Relaxed crystal structures

CuCdAlS3 (Cm), relaxed in r2SCAN:
{"group": "Cm", "cell": {"a": 12.811, "b": 3.834, "c": 5.531, "beta": 115.36}, "sites": [["Cu", "2a", 0, 0, 0], ["Cd", "2a", 0.331, 0, 0.3161], ["Al", "2a", 0.6573, 0, 0.632], ["S", "2a", 0.1497, 0, 0.8632], ["S", "2a", 0.5083, 0, 0.2315], ["S", "2a", 0.8283, 0, 0.6111]]}

Al2S3 (R-3c), relaxed in r2SCAN:
{"group": "R-3c", "cell": {"a": 6.04, "c": 16.372}, "sites": [["Al", "12c", 0, 0, 0.1514], ["S", "18e", 0.3066, 0, 0.25]]}

CuAl5S8 (F-43m), relaxed in r2SCAN:
{"group": "F-43m", "cell": {"a": 9.956}, "sites": [["Cu", "4a", 0, 0, 0], ["Al", "4c", 0.25, 0.25, 0.25], ["Al", "16e", 0.6317, 0.6317, 0.6317], ["S", "16e", 0.3832, 0.3832, 0.3832], ["S", "16e", 0.8683, 0.8683, 0.8683]]}

AlS (P63/mmc), relaxed in r2SCAN:
{"group": "P6_3/mmc", "cell": {"a": 3.574, "c": 16.431}, "sites": [["Al", "4f", "1/3", "2/3", 0.1711], ["S", "4f", "1/3", "2/3", 0.6076]]}
